Relaxed structures: Mg(OH)2 on WSe2

In the stack, the two sheets are strained by up to about 3% to share a cell.

The stack (H26Mg13O26Se24W12), relaxed in r2SCAN+rVV10:
101
Lattice="11.3467 0 0 5.6734 9.8266 0 0 0 24.0485" pbc="T T F"
Se 1.891 0 6.988
Se 7.564 0 6.988
Se 4.728 1.638 6.988
Se 10.401 1.638 6.988
Se 1.891 3.276 6.988
Se 7.565 3.276 6.988
Se 4.728 4.913 6.988
Se 10.401 4.913 6.988
Se 7.565 6.551 6.988
Se 13.238 6.551 6.988
Se 4.728 8.189 6.988
Se 10.401 8.189 6.988
W 0 0 8.666
W 5.673 0 8.666
W 2.836 1.638 8.666
W 8.51 1.638 8.666
W 5.673 3.276 8.666
W 11.347 3.276 8.667
W 2.836 4.913 8.667
W 8.51 4.914 8.666
W 5.673 6.551 8.666
W 11.347 6.551 8.667
W 8.51 8.189 8.666
W 14.183 8.188 8.667
Se 1.891 0 10.348
Se 7.565 0 10.345
Se 4.728 1.637 10.344
Se 10.401 1.638 10.346
Se 1.891 3.275 10.347
Se 7.564 3.276 10.343
Se 4.727 4.913 10.345
Se 10.401 4.914 10.347
Se 7.564 6.552 10.347
Se 13.238 6.551 10.348
Se 4.728 8.189 10.348
Se 10.402 8.189 10.347
H 9.911 0.675 13.062
H 1.619 1.429 13.061
H 4.674 2.185 13.062
H 7.729 2.942 13.062
H 10.784 3.698 13.061
H 13.839 4.453 13.061
H 5.546 5.209 13.061
H 8.601 5.965 13.061
H 11.657 6.721 13.061
H 14.712 7.477 13.061
H 6.42 8.233 13.06
H 9.475 8.988 13.061
H 12.53 9.745 13.062
O 9.91 0.673 14.023
O 1.618 1.429 14.022
O 4.674 2.186 14.023
O 7.73 2.941 14.023
O 10.784 3.699 14.022
O 13.84 4.454 14.022
O 5.549 5.21 14.022
O 8.603 5.964 14.022
O 11.657 6.722 14.022
O 14.712 7.476 14.021
O 6.42 8.233 14.022
O 9.473 8.989 14.022
O 12.528 9.744 14.023
Mg 0.301 0.167 15.058
Mg 3.356 0.918 15.056
Mg 6.424 1.686 15.053
Mg 9.471 2.45 15.056
Mg 12.529 3.194 15.057
Mg 4.244 3.943 15.058
Mg 7.292 4.706 15.056
Mg 10.35 5.47 15.057
Mg 13.414 6.214 15.056
Mg 5.113 6.972 15.057
Mg 8.166 7.727 15.056
Mg 11.216 8.489 15.054
Mg 14.275 9.234 15.053
O 5.11 0.423 16.086
O 8.166 1.178 16.086
O 11.22 1.933 16.086
O 2.928 2.689 16.087
O 5.984 3.446 16.087
O 9.038 4.203 16.087
O 12.093 4.958 16.086
O 3.802 5.712 16.087
O 6.857 6.469 16.087
O 9.911 7.226 16.087
O 12.966 7.98 16.086
O 16.021 8.736 16.087
O 7.728 9.492 16.086
H 5.111 0.422 17.047
H 8.165 1.178 17.047
H 11.22 1.934 17.047
H 2.928 2.689 17.047
H 5.983 3.445 17.047
H 9.038 4.201 17.047
H 12.093 4.957 17.047
H 3.801 5.713 17.047
H 6.856 6.469 17.047
H 9.911 7.225 17.047
H 12.966 7.981 17.047
H 16.021 8.737 17.047
H 7.729 9.493 17.047
